Relaxed structures: P6/mmm TaB2(10-12) on F-43m BAs(100)

5 cells of TaB2(10-12) on 8 of BAs(100), with [4-2-2-3] along [011]; the film is strained by −1.9% and −3.7% in the plane and +1.4% along its normal. The learned potential PET-MAD placed the film on the substrate, for up to three pairs of terminations. DFT then relaxed up to 6 Å on each side of the interface, with the rest of the substrate held and the rest of the film rigid, and the same atoms of each slab alone.

The interface (80 As, 160 B and 40 Ta atoms), relaxed in r2SCAN+rVV10:
280
Lattice="6.7606 0 0 0 13.5212 0 0 0 50.4" pbc="T T F"
B 3.373 3.38 7.558
B 3.373 10.141 7.558
B 3.384 0 7.786
B 3.384 6.761 7.786
As 0.004 2.063 8.457
As 0.002 4.701 8.459
As 0.004 8.824 8.457
As 0.002 11.462 8.459
As 3.384 1.738 8.639
As 3.382 5.024 8.639
As 3.384 8.499 8.639
As 3.382 11.785 8.639
B 1.58 1.749 9.792
B 5.19 1.747 9.794
B 1.578 5.013 9.794
B 5.188 5.011 9.796
B 1.58 8.509 9.792
B 5.19 8.507 9.794
B 1.578 11.774 9.794
B 5.188 11.772 9.796
As 1.65 0.001 10.925
As 5.112 0 10.926
As 1.65 6.762 10.925
As 5.112 6.76 10.926
As 1.713 3.381 11.033
As 5.05 3.379 11.034
As 1.713 10.142 11.033
As 5.05 10.14 11.034
B 3.38 0 12.117
B 3.38 6.76 12.117
B 0 0 12.164
B 0.001 3.38 12.189
B 3.381 3.38 12.211
B 0 6.761 12.164
B 0.001 10.141 12.189
B 3.381 10.14 12.211
As 0 1.69 13.36
As 3.38 1.69 13.36
As 0 5.07 13.36
As 3.38 5.07 13.36
As 0 8.451 13.36
As 3.38 8.451 13.36
As 0 11.831 13.36
As 3.38 11.831 13.36
B 1.69 1.69 14.556
B 5.07 1.69 14.556
B 1.69 5.07 14.556
B 5.07 5.07 14.556
B 1.69 8.451 14.556
B 5.07 8.451 14.556
B 1.69 11.831 14.556
B 5.07 11.831 14.556
As 1.69 0 15.751
As 5.07 0 15.751
As 1.69 3.38 15.751
As 5.07 3.38 15.751
As 1.69 6.761 15.751
As 5.07 6.761 15.751
As 1.69 10.141 15.751
As 5.07 10.141 15.751
B 0 0 16.946
B 3.38 0 16.946
B 0 3.38 16.946
B 3.38 3.38 16.946
B 0 6.761 16.946
B 3.38 6.761 16.946
B 0 10.141 16.946
B 3.38 10.141 16.946
As 0 1.69 18.141
As 3.38 1.69 18.141
As 0 5.07 18.141
As 3.38 5.07 18.141
As 0 8.451 18.141
As 3.38 8.451 18.141
As 0 11.831 18.141
As 3.38 11.831 18.141
B 1.69 1.69 19.336
B 5.07 1.69 19.336
B 1.69 5.07 19.336
B 5.07 5.07 19.336
B 1.69 8.451 19.336
B 5.07 8.451 19.336
B 1.69 11.831 19.336
B 5.07 11.831 19.336
As 1.69 0 20.531
As 5.07 0 20.531
As 1.69 3.38 20.531
As 5.07 3.38 20.531
As 1.69 6.761 20.531
As 5.07 6.761 20.531
As 1.69 10.141 20.531
As 5.07 10.141 20.531
B 0 0 21.726
B 3.38 0 21.726
B 0 3.38 21.726
B 3.38 3.38 21.726
B 0 6.761 21.726
B 3.38 6.761 21.726
B 0 10.141 21.726
B 3.38 10.141 21.726
As 0 1.69 22.921
As 3.38 1.69 22.921
As 0 5.07 22.921
As 3.38 5.07 22.921
As 0 8.451 22.921
As 3.38 8.451 22.921
As 0 11.831 22.921
As 3.38 11.831 22.921
B 1.69 1.69 24.116
B 5.07 1.69 24.116
B 1.69 5.07 24.116
B 5.07 5.07 24.116
B 1.69 8.451 24.116
B 5.07 8.451 24.116
B 1.69 11.831 24.116
B 5.07 11.831 24.116
As 1.69 0 25.312
As 5.07 0 25.312
As 1.69 3.38 25.312
As 5.07 3.38 25.312
As 1.69 6.761 25.312
As 5.07 6.761 25.312
As 1.69 10.141 25.312
As 5.07 10.141 25.312
B 3.39 0.012 26.52
B 0 3.375 26.485
B 3.407 3.393 26.52
B 0.001 6.779 26.466
B 3.387 6.763 26.538
B 3.396 10.14 26.517
B 6.746 10.162 26.492
B 6.758 13.486 26.49
As 0.012 1.648 27.63
As 0.058 5.103 27.636
As 6.756 8.476 27.635
As 3.427 1.716 27.719
As 3.381 8.459 27.74
As 3.396 11.83 27.713
As 6.745 11.81 27.749
As 3.428 5.073 27.757
B 1.688 1.728 28.8
B 5.153 1.636 28.922
B 1.708 5.08 28.904
B 5.187 5.083 28.904
B 5.118 8.441 28.899
B 1.623 8.485 28.857
B 1.722 11.806 28.888
B 5.03 11.863 29.011
As 1.671 0.037 29.925
As 5.58 3.355 29.949
As 1.413 3.366 30.046
As 1.52 6.813 30.05
As 5.468 6.783 30.111
As 1.583 10.127 30.149
As 5.087 10.098 30.168
As 5.091 0.018 30.32
B 3.214 0.088 31.274
B 2.899 7.526 31.488
B 2.934 9.241 31.675
B 4.884 3.373 31.801
Ta 6.497 10.928 32.248
Ta 0.984 0.138 32.368
Ta 2.458 2.925 32.405
Ta 3.752 5.586 32.392
Ta 5.026 8.233 32.354
B 3.106 12.63 32.697
B 4.492 1.914 32.79
B 5.774 4.532 32.823
B 1.719 9.959 32.769
B 0.362 7.249 32.881
B 3.16 0.836 33.031
B 0.383 8.914 33.108
B 1.747 11.64 33.127
B 5.833 6.208 33.152
B 4.431 3.552 33.444
Ta 3.764 10.598 33.728
Ta 6.472 2.521 33.772
Ta 1.053 5.229 33.808
Ta 2.385 7.923 33.761
Ta 5.128 13.334 33.812
B 1.788 1.477 34.11
B 5.835 9.6 34.128
B 3.091 4.212 34.246
B 4.484 6.886 34.204
B 0.421 12.295 34.154
B 1.785 3.151 34.646
B 4.5 8.571 34.643
B 5.84 11.273 34.609
B 0.447 0.462 34.654
B 3.133 5.898 34.657
Ta 1.123 10.26 35.146
Ta 2.491 12.979 35.099
Ta 3.828 2.147 35.181
Ta 5.177 4.862 35.187
Ta 6.53 7.568 35.185
B 5.899 1.12 35.61
B 0.484 3.823 35.618
B 1.827 6.536 35.633
B 3.186 9.238 35.597
B 4.538 11.937 35.593
B 4.565 0.087 36.094
B 5.923 2.793 36.105
B 0.507 5.505 36.104
B 1.855 8.217 36.103
B 3.209 10.915 36.07
Ta 6.612 12.597 36.544
Ta 1.216 1.77 36.567
Ta 2.548 4.478 36.579
Ta 3.903 7.184 36.56
Ta 5.258 9.894 36.556
B 3.256 0.74 37.041
B 0.553 8.872 37.047
B 1.906 11.571 37.022
B 4.612 3.449 37.054
B 5.963 6.159 37.062
B 3.285 2.419 37.531
B 4.639 5.131 37.533
B 5.991 7.838 37.527
B 0.583 10.543 37.514
B 1.932 13.236 37.518
Ta 5.333 1.402 38.002
Ta 6.685 4.106 38.002
Ta 1.277 6.81 38.002
Ta 2.629 9.514 38.002
Ta 3.981 12.219 38.002
B 0.639 0.368 38.463
B 1.991 3.072 38.463
B 3.343 5.776 38.463
B 4.695 8.481 38.463
B 6.047 11.185 38.463
B 0.665 2.045 38.928
B 2.017 4.75 38.928
B 3.369 7.454 38.928
B 4.722 10.158 38.928
B 6.074 12.862 38.928
Ta 2.712 1.022 39.432
Ta 4.064 3.726 39.432
Ta 5.416 6.431 39.432
Ta 0.007 9.135 39.432
Ta 1.359 11.839 39.432
B 6.12 2.698 39.876
B 0.711 5.402 39.876
B 2.063 8.106 39.876
B 3.416 10.81 39.876
B 4.768 13.514 39.876
B 4.774 1.681 40.346
B 6.126 4.385 40.346
B 0.718 7.089 40.346
B 2.07 9.794 40.346
B 3.422 12.498 40.346
Ta 0.101 0.637 40.786
Ta 1.453 3.341 40.786
Ta 2.805 6.045 40.786
Ta 4.157 8.749 40.786
Ta 5.509 11.454 40.786
B 3.475 2.33 41.435
B 4.827 5.034 41.435
B 6.179 7.738 41.435
B 0.77 10.443 41.435
B 2.122 13.147 41.435
B 2.166 1.294 41.921
B 3.518 3.998 41.921
B 4.87 6.702 41.921
B 6.222 9.407 41.921
B 0.814 12.111 41.921
Ta 4.268 0.243 42.152
Ta 5.62 2.948 42.152
Ta 0.211 5.652 42.152
Ta 1.563 8.356 42.152
Ta 2.916 11.06 42.152
B 0.84 1.957 42.776
B 2.192 4.661 42.776
B 3.544 7.365 42.776
B 4.896 10.07 42.776
B 6.249 12.774 42.776
B 6.23 0.953 43.025
B 0.821 3.657 43.025
B 2.173 6.361 43.025
B 3.525 9.066 43.025
B 4.878 11.77 43.025

The strained slab of P6/mmm TaB2(10-12) alone (80 B and 40 Ta atoms), relaxed in r2SCAN+rVV10:
120
Lattice="6.7606 0 0 0 13.5212 0 0 0 24" pbc="T T F"
Ta 1.262 0.047 6.734
Ta 2.614 2.751 6.734
Ta 3.966 5.455 6.734
Ta 5.318 8.159 6.734
Ta 6.67 10.864 6.734
B 3.445 0.645 6.931
B 4.797 3.349 6.931
B 6.15 6.053 6.93
B 0.741 8.758 6.931
B 2.093 11.462 6.932
B 4.694 1.71 7.036
B 6.046 4.415 7.036
B 0.638 7.119 7.036
B 1.99 9.823 7.036
B 3.342 12.527 7.036
Ta 6.677 2.409 8.018
Ta 1.268 5.114 8.018
Ta 2.62 7.818 8.018
Ta 3.972 10.522 8.018
Ta 5.325 13.226 8.018
B 1.995 1.371 8.457
B 3.347 4.076 8.457
B 4.699 6.78 8.457
B 6.052 9.484 8.457
B 0.643 12.188 8.456
B 0.646 0.355 8.928
B 1.998 3.059 8.928
B 3.35 5.764 8.928
B 4.702 8.468 8.928
B 6.054 11.172 8.928
Ta 4.036 2.04 9.415
Ta 5.388 4.744 9.415
Ta 6.74 7.448 9.415
Ta 1.332 10.152 9.415
Ta 2.684 12.857 9.415
B 6.089 1.015 9.869
B 0.68 3.72 9.869
B 2.032 6.424 9.869
B 3.384 9.128 9.869
B 4.737 11.832 9.869
B 6.113 2.693 10.335
B 0.704 5.398 10.335
B 2.056 8.102 10.335
B 3.408 10.806 10.335
B 4.761 13.51 10.335
Ta 1.405 1.669 10.812
Ta 2.757 4.373 10.812
Ta 4.109 7.077 10.812
Ta 5.461 9.781 10.812
Ta 0.053 12.486 10.812
B 3.454 0.642 11.283
B 4.806 3.346 11.283
B 6.158 6.05 11.283
B 0.75 8.754 11.283
B 2.102 11.459 11.283
B 3.486 2.316 11.774
B 4.838 5.02 11.774
B 6.19 7.724 11.774
B 0.782 10.428 11.774
B 2.134 13.133 11.774
Ta 5.531 1.294 12.255
Ta 0.122 3.998 12.255
Ta 1.475 6.702 12.255
Ta 2.827 9.407 12.255
Ta 4.179 12.111 12.255
B 0.837 0.26 12.715
B 2.189 2.964 12.715
B 3.541 5.668 12.715
B 4.893 8.373 12.715
B 6.245 11.077 12.715
B 0.863 1.937 13.18
B 2.215 4.642 13.18
B 3.567 7.346 13.18
B 4.919 10.05 13.18
B 6.271 12.754 13.18
Ta 2.909 0.914 13.685
Ta 4.261 3.618 13.685
Ta 5.614 6.323 13.685
Ta 0.205 9.027 13.685
Ta 1.557 11.731 13.685
B 6.318 2.59 14.128
B 0.909 5.294 14.128
B 2.261 7.998 14.128
B 3.613 10.702 14.128
B 4.965 13.407 14.128
B 4.972 1.573 14.599
B 6.324 4.277 14.599
B 0.915 6.981 14.599
B 2.268 9.686 14.599
B 3.62 12.39 14.599
Ta 0.299 0.528 15.039
Ta 1.651 3.233 15.039
Ta 3.003 5.937 15.039
Ta 4.355 8.641 15.039
Ta 5.707 11.345 15.039
B 3.672 2.222 15.688
B 5.024 4.926 15.688
B 6.376 7.63 15.688
B 0.968 10.335 15.688
B 2.32 13.039 15.688
B 2.363 1.186 16.173
B 3.716 3.89 16.173
B 5.068 6.594 16.173
B 6.42 9.299 16.173
B 1.011 12.003 16.173
Ta 4.465 0.135 16.405
Ta 5.817 2.84 16.405
Ta 0.409 5.544 16.405
Ta 1.761 8.248 16.405
Ta 3.113 10.952 16.405
B 1.038 1.849 17.029
B 2.39 4.553 17.029
B 3.742 7.257 17.029
B 5.094 9.962 17.029
B 6.446 12.666 17.029
B 6.428 0.845 17.278
B 1.019 3.549 17.278
B 2.371 6.253 17.278
B 3.723 8.958 17.278
B 5.075 11.662 17.278

The interface (80 As, 160 B and 40 Ta atoms), relaxed in r2SCAN+rVV10:
280
Lattice="6.7606 0 0 0 13.5212 0 0 0 50.4" pbc="T T F"
As 3.379 2.132 7.284
As 3.378 4.646 7.285
As 3.379 8.893 7.284
As 3.378 11.406 7.285
B 2.387 1.757 9.021
B 4.371 1.76 9.024
B 2.39 5.006 9.028
B 4.367 5.01 9.029
B 2.387 8.517 9.021
B 4.371 8.52 9.024
B 2.39 11.767 9.028
B 4.367 11.771 9.029
As 1.796 0.002 9.905
As 4.967 0.004 9.902
As 1.796 6.762 9.905
As 4.967 6.765 9.902
As 1.741 3.38 10.04
As 5.02 3.385 10.039
As 1.741 10.141 10.04
As 5.02 10.146 10.039
B 0 0.001 11.048
B 0 6.762 11.048
B 0 3.382 11.16
B 0 10.142 11.16
B 3.382 0.001 11.279
B 3.381 3.38 11.342
B 3.382 6.762 11.279
B 3.381 10.141 11.342
As 0.001 1.676 12.345
As 0.001 5.089 12.344
As 0.001 8.436 12.345
As 0.001 11.85 12.344
As 3.381 1.679 12.45
As 3.381 8.44 12.45
As 3.381 5.083 12.45
As 3.381 11.843 12.45
B 1.69 1.69 13.588
B 5.07 1.69 13.588
B 1.69 5.07 13.588
B 5.07 5.07 13.588
B 1.69 8.451 13.588
B 5.07 8.451 13.588
B 1.69 11.831 13.588
B 5.07 11.831 13.588
As 1.69 0 14.783
As 5.07 0 14.783
As 1.69 3.38 14.783
As 5.07 3.38 14.783
As 1.69 6.761 14.783
As 5.07 6.761 14.783
As 1.69 10.141 14.783
As 5.07 10.141 14.783
B 0 0 15.978
B 3.38 0 15.978
B 0 3.38 15.978
B 3.38 3.38 15.978
B 0 6.761 15.978
B 3.38 6.761 15.978
B 0 10.141 15.978
B 3.38 10.141 15.978
As 0 1.69 17.174
As 3.38 1.69 17.174
As 0 5.07 17.174
As 3.38 5.07 17.174
As 0 8.451 17.174
As 3.38 8.451 17.174
As 0 11.831 17.174
As 3.38 11.831 17.174
B 1.69 1.69 18.369
B 5.07 1.69 18.369
B 1.69 5.07 18.369
B 5.07 5.07 18.369
B 1.69 8.451 18.369
B 5.07 8.451 18.369
B 1.69 11.831 18.369
B 5.07 11.831 18.369
As 1.69 0 19.564
As 5.07 0 19.564
As 1.69 3.38 19.564
As 5.07 3.38 19.564
As 1.69 6.761 19.564
As 5.07 6.761 19.564
As 1.69 10.141 19.564
As 5.07 10.141 19.564
B 0 0 20.759
B 3.38 0 20.759
B 0 3.38 20.759
B 3.38 3.38 20.759
B 0 6.761 20.759
B 3.38 6.761 20.759
B 0 10.141 20.759
B 3.38 10.141 20.759
As 0 1.69 21.954
As 3.38 1.69 21.954
As 0 5.07 21.954
As 3.38 5.07 21.954
As 0 8.451 21.954
As 3.38 8.451 21.954
As 0 11.831 21.954
As 3.38 11.831 21.954
B 1.69 1.69 23.149
B 5.07 1.69 23.149
B 1.69 5.07 23.149
B 5.07 5.07 23.149
B 1.69 8.451 23.149
B 5.07 8.451 23.149
B 1.69 11.831 23.149
B 5.07 11.831 23.149
As 1.69 0 24.344
As 5.07 0 24.344
As 1.69 3.38 24.344
As 5.07 3.38 24.344
As 1.69 6.761 24.344
As 5.07 6.761 24.344
As 1.69 10.141 24.344
As 5.07 10.141 24.344
B 0 0 25.539
B 3.38 0 25.539
B 0 3.38 25.539
B 3.38 3.38 25.539
B 0 6.761 25.539
B 3.38 6.761 25.539
B 0 10.141 25.539
B 3.38 10.141 25.539
As 0.011 1.684 26.706
As 0.051 5.069 26.717
As 3.455 5.074 26.704
As 6.739 8.452 26.736
As 3.325 11.831 26.692
As 6.71 11.825 26.714
As 3.381 1.686 26.763
As 3.373 8.449 26.834
B 1.791 5.028 27.84
B 1.646 1.675 27.948
B 5.126 1.668 27.911
B 5.139 5.097 27.918
B 4.971 11.787 27.861
B 1.646 11.9 27.868
B 1.581 8.451 27.994
B 5.145 8.459 28.041
As 5.034 13.446 29.029
As 1.769 3.372 29.095
As 5.263 3.394 29.067
As 1.712 6.626 29.113
As 1.46 10.288 29.093
As 1.554 0 29.182
As 4.972 10.173 29.244
As 5.259 6.725 29.272
B 3.341 0.005 30.176
B 3.546 3.222 30.18
B 3.43 6.699 30.161
B 0.152 3.869 30.307
B 3.085 10.1 30.293
B 6.546 11.189 30.311
B 6.551 12.976 30.359
B 0.29 5.697 30.451
As 3.702 4.996 31.069
As 4.076 1.571 31.315
As 1.487 8.715 31.342
As 3.099 11.831 31.346
Ta 6.497 1.228 32.392
Ta 1.056 4.012 32.459
Ta 2.432 6.65 32.52
Ta 3.814 9.379 32.478
Ta 5.369 12.082 32.495
B 4.517 5.586 32.879
B 0.498 11.053 32.895
B 1.804 0.278 33.011
B 3.087 2.941 33.017
B 5.843 8.363 32.971
B 4.552 7.302 33.205
B 5.91 10.026 33.243
B 1.773 1.932 33.27
B 0.55 12.748 33.313
B 3.147 4.579 33.435
Ta 3.832 0.951 33.917
Ta 6.527 6.321 33.907
Ta 1.135 9.038 33.92
Ta 2.529 11.764 33.883
Ta 5.173 3.611 33.984
B 0.478 2.597 34.301
B 1.826 5.288 34.336
B 3.213 7.985 34.306
B 4.583 10.699 34.31
B 5.929 13.408 34.3
B 5.927 1.563 34.764
B 0.504 4.268 34.795
B 1.858 6.978 34.797
B 3.223 9.68 34.759
B 4.589 12.39 34.76
Ta 1.199 0.554 35.331
Ta 3.883 5.955 35.308
Ta 5.257 8.666 35.301
Ta 6.618 11.369 35.32
Ta 2.525 3.247 35.356
B 5.947 4.933 35.745
B 1.909 10.346 35.74
B 3.26 13.04 35.75
B 4.607 2.216 35.765
B 0.539 7.635 35.755
B 3.275 1.196 36.245
B 5.976 6.608 36.236
B 0.57 9.318 36.245
B 1.93 12.02 36.248
B 4.628 3.895 36.25
Ta 5.321 0.177 36.706
Ta 6.675 2.884 36.719
Ta 1.258 5.595 36.72
Ta 2.619 8.296 36.683
Ta 3.969 10.99 36.695
B 1.968 1.849 37.208
B 3.318 4.56 37.195
B 4.669 7.26 37.184
B 6.025 9.964 37.189
B 0.616 12.67 37.19
B 0.643 0.827 37.674
B 1.993 3.531 37.674
B 3.345 6.238 37.66
B 4.697 8.939 37.665
B 6.051 11.646 37.658
Ta 4.041 2.509 38.147
Ta 5.393 5.213 38.147
Ta 6.745 7.917 38.147
Ta 1.336 10.622 38.147
Ta 2.688 13.326 38.147
B 6.107 1.475 38.608
B 0.698 4.179 38.608
B 2.05 6.884 38.608
B 3.402 9.588 38.608
B 4.755 12.292 38.608
B 4.781 0.448 39.073
B 6.133 3.153 39.073
B 0.725 5.857 39.073
B 2.077 8.561 39.073
B 3.429 11.265 39.073
Ta 1.419 2.129 39.577
Ta 2.771 4.834 39.577
Ta 4.123 7.538 39.577
Ta 5.475 10.242 39.577
Ta 0.067 12.946 39.577
B 3.475 1.101 40.021
B 4.827 3.805 40.021
B 6.179 6.509 40.021
B 0.771 9.213 40.021
B 2.123 11.918 40.021
B 2.129 0.084 40.491
B 3.481 2.788 40.491
B 4.834 5.492 40.491
B 6.186 8.197 40.491
B 0.777 10.901 40.491
Ta 5.569 1.744 40.931
Ta 0.16 4.448 40.931
Ta 1.512 7.152 40.931
Ta 2.865 9.856 40.931
Ta 4.217 12.561 40.931
B 0.83 0.733 41.58
B 2.182 3.437 41.58
B 3.534 6.141 41.58
B 4.886 8.846 41.58
B 6.238 11.55 41.58
B 0.873 2.401 42.066
B 2.225 5.105 42.066
B 3.577 7.809 42.066
B 4.929 10.514 42.066
B 6.282 13.218 42.066
Ta 2.975 1.35 42.297
Ta 4.327 4.055 42.297
Ta 5.679 6.759 42.297
Ta 0.271 9.463 42.297
Ta 1.623 12.167 42.297
B 4.956 0.36 42.921
B 6.308 3.064 42.921
B 0.9 5.768 42.921
B 2.252 8.473 42.921
B 3.604 11.177 42.921
B 4.937 2.06 43.17
B 6.289 4.764 43.17
B 0.881 7.469 43.17
B 2.233 10.173 43.17
B 3.585 12.877 43.17

The interface (80 As, 160 B and 40 Ta atoms), relaxed in r2SCAN+rVV10:
280
Lattice="6.7606 0 0 0 13.5212 0 0 0 50.4" pbc="T T F"
As 3.379 2.132 7.136
As 3.378 4.646 7.137
As 3.379 8.893 7.136
As 3.378 11.406 7.137
B 2.387 1.757 8.874
B 4.371 1.76 8.877
B 2.39 5.006 8.88
B 4.367 5.01 8.882
B 2.387 8.517 8.874
B 4.371 8.52 8.877
B 2.39 11.767 8.88
B 4.367 11.771 8.882
As 1.796 0.002 9.758
As 4.967 0.004 9.755
As 1.796 6.762 9.758
As 4.967 6.765 9.755
As 1.741 3.38 9.893
As 5.02 3.385 9.891
As 1.741 10.141 9.893
As 5.02 10.146 9.891
B 0 0.001 10.9
B 0 6.762 10.9
B 0 3.382 11.013
B 0 10.142 11.013
B 3.382 0.001 11.132
B 3.382 6.762 11.132
B 3.381 3.38 11.194
B 3.381 10.141 11.194
As 0.001 1.676 12.197
As 0.001 5.089 12.197
As 0.001 8.436 12.197
As 0.001 11.85 12.197
As 3.381 1.679 12.302
As 3.381 5.083 12.303
As 3.381 8.44 12.302
As 3.381 11.843 12.303
B 1.69 1.69 13.441
B 5.07 1.69 13.441
B 1.69 5.07 13.441
B 5.07 5.07 13.441
B 1.69 8.451 13.441
B 5.07 8.451 13.441
B 1.69 11.831 13.441
B 5.07 11.831 13.441
As 1.69 0 14.636
As 5.07 0 14.636
As 1.69 3.38 14.636
As 5.07 3.38 14.636
As 1.69 6.761 14.636
As 5.07 6.761 14.636
As 1.69 10.141 14.636
As 5.07 10.141 14.636
B 0 0 15.831
B 3.38 0 15.831
B 0 3.38 15.831
B 3.38 3.38 15.831
B 0 6.761 15.831
B 3.38 6.761 15.831
B 0 10.141 15.831
B 3.38 10.141 15.831
As 0 1.69 17.026
As 3.38 1.69 17.026
As 0 5.07 17.026
As 3.38 5.07 17.026
As 0 8.451 17.026
As 3.38 8.451 17.026
As 0 11.831 17.026
As 3.38 11.831 17.026
B 1.69 1.69 18.221
B 5.07 1.69 18.221
B 1.69 5.07 18.221
B 5.07 5.07 18.221
B 1.69 8.451 18.221
B 5.07 8.451 18.221
B 1.69 11.831 18.221
B 5.07 11.831 18.221
As 1.69 0 19.416
As 5.07 0 19.416
As 1.69 3.38 19.416
As 5.07 3.38 19.416
As 1.69 6.761 19.416
As 5.07 6.761 19.416
As 1.69 10.141 19.416
As 5.07 10.141 19.416
B 0 0 20.611
B 3.38 0 20.611
B 0 3.38 20.611
B 3.38 3.38 20.611
B 0 6.761 20.611
B 3.38 6.761 20.611
B 0 10.141 20.611
B 3.38 10.141 20.611
As 0 1.69 21.806
As 3.38 1.69 21.806
As 0 5.07 21.806
As 3.38 5.07 21.806
As 0 8.451 21.806
As 3.38 8.451 21.806
As 0 11.831 21.806
As 3.38 11.831 21.806
B 1.69 1.69 23.002
B 5.07 1.69 23.002
B 1.69 5.07 23.002
B 5.07 5.07 23.002
B 1.69 8.451 23.002
B 5.07 8.451 23.002
B 1.69 11.831 23.002
B 5.07 11.831 23.002
As 1.69 0 24.197
As 5.07 0 24.197
As 1.69 3.38 24.197
As 5.07 3.38 24.197
As 1.69 6.761 24.197
As 5.07 6.761 24.197
As 1.69 10.141 24.197
As 5.07 10.141 24.197
B 0 0 25.392
B 3.38 0 25.392
B 0 3.38 25.392
B 3.38 3.38 25.392
B 0 6.761 25.392
B 3.38 6.761 25.392
B 0 10.141 25.392
B 3.38 10.141 25.392
As 0.005 1.681 26.52
As 3.379 1.685 26.511
As 0.004 5.085 26.588
As 3.374 5.078 26.635
As 3.359 8.46 26.575
As 6.75 8.464 26.592
As 0.009 11.811 26.598
As 3.381 11.805 26.663
B 5.059 1.632 27.65
B 1.707 1.693 27.66
B 5.025 8.511 27.75
B 1.639 5.082 27.846
B 5.115 5.089 27.811
B 1.691 8.469 27.79
B 5.139 11.773 27.843
B 1.634 11.788 27.873
As 1.663 0.062 28.914
As 5.111 3.293 28.859
As 5.1 13.504 28.939
As 1.668 3.332 28.954
As 5.077 6.856 28.97
As 1.679 6.791 29.063
As 1.599 10.058 29.131
As 5.095 10.095 29.111
B 0.003 0.827 29.796
B 6.755 2.504 29.756
B 6.741 7.623 29.89
B 3.363 0 30.026
B 3.409 3.271 29.975
B 3.406 6.847 30.214
B 3.354 10.153 30.226
B 6.684 9.283 30.407
As 3.991 4.966 31.013
As 3.625 1.638 31.142
As 3.043 11.918 31.269
As 3.353 8.54 31.486
B 6.511 9.477 32.273
B 1.113 12.204 32.469
B 2.323 1.437 32.663
B 3.706 4.103 32.802
B 5.166 6.736 32.776
B 5.078 8.436 32.785
B 1.062 0.342 32.922
B 6.561 11.152 32.893
B 2.411 3.086 33.138
B 3.764 5.798 33.145
Ta 4.461 2.04 33.619
Ta 5.792 4.763 33.596
Ta 0.381 7.46 33.57
Ta 1.772 10.068 33.551
Ta 3.14 12.829 33.652
B 5.221 11.805 33.826
B 6.546 0.999 33.887
B 1.097 3.732 33.92
B 2.453 6.431 33.957
B 3.846 9.095 33.987
B 6.565 2.671 34.346
B 3.885 10.771 34.331
B 5.238 13.475 34.31
B 1.145 5.392 34.375
B 2.518 8.074 34.445
Ta 5.915 9.777 34.824
Ta 1.855 1.659 34.947
Ta 0.515 12.463 34.889
Ta 3.188 4.377 35.01
Ta 4.562 7.102 35.012
B 3.932 0.622 35.397
B 5.274 3.331 35.408
B 6.629 6.041 35.406
B 1.206 8.744 35.381
B 2.571 11.425 35.363
B 1.227 10.42 35.848
B 3.928 2.308 35.895
B 5.282 5.022 35.877
B 6.634 7.733 35.856
B 2.575 13.122 35.887
Ta 5.984 1.273 36.366
Ta 0.562 3.987 36.397
Ta 1.919 6.704 36.405
Ta 3.28 9.411 36.394
Ta 4.636 12.097 36.35
B 1.268 0.251 36.827
B 2.618 2.957 36.844
B 5.342 8.383 36.835
B 6.681 11.07 36.794
B 3.98 5.673 36.853
B 1.289 1.932 37.322
B 2.642 4.643 37.33
B 4.006 7.355 37.328
B 5.356 10.056 37.288
B 6.696 12.748 37.295
Ta 3.351 0.909 37.769
Ta 4.698 3.613 37.778
Ta 6.053 6.325 37.771
Ta 0.647 9.032 37.775
Ta 1.998 11.729 37.752
B 6.75 2.59 38.266
B 1.342 5.294 38.266
B 2.694 7.999 38.266
B 4.046 10.703 38.266
B 5.398 13.407 38.266
B 5.437 1.557 38.737
B 0.028 4.261 38.737
B 1.38 6.966 38.737
B 2.732 9.67 38.737
B 4.084 12.374 38.737
Ta 0.728 0.531 39.232
Ta 2.08 3.235 39.232
Ta 3.432 5.939 39.232
Ta 4.784 8.643 39.232
Ta 6.136 11.348 39.232
B 4.139 2.205 39.674
B 5.491 4.909 39.674
B 0.083 7.613 39.674
B 1.435 10.318 39.674
B 2.787 13.022 39.674
B 2.806 1.182 40.142
B 4.158 3.886 40.142
B 5.51 6.591 40.142
B 0.102 9.295 40.142
B 1.454 11.999 40.142
Ta 4.862 0.153 40.613
Ta 6.214 2.858 40.613
Ta 0.805 5.562 40.613
Ta 2.158 8.266 40.613
Ta 3.51 10.97 40.613
B 1.496 1.837 41.107
B 2.848 4.541 41.107
B 4.201 7.245 41.107
B 5.553 9.949 41.107
B 0.144 12.653 41.107
B 0.145 0.823 41.582
B 1.497 3.527 41.582
B 2.849 6.232 41.582
B 4.201 8.936 41.582
B 5.553 11.64 41.582
Ta 3.597 2.478 41.98
Ta 4.949 5.182 41.98
Ta 6.302 7.886 41.98
Ta 0.893 10.59 41.98
Ta 2.245 13.295 41.98
B 5.561 1.494 42.803
B 0.152 4.199 42.803
B 1.504 6.903 42.803
B 2.856 9.607 42.803
B 4.208 12.311 42.803
B 4.264 0.453 42.961
B 5.616 3.157 42.961
B 0.207 5.861 42.961
B 1.56 8.566 42.961
B 2.912 11.27 42.961
Ta 0.945 2.112 43.314
Ta 2.297 4.816 43.314
Ta 3.65 7.52 43.314
Ta 5.002 10.225 43.314
Ta 6.354 12.929 43.314
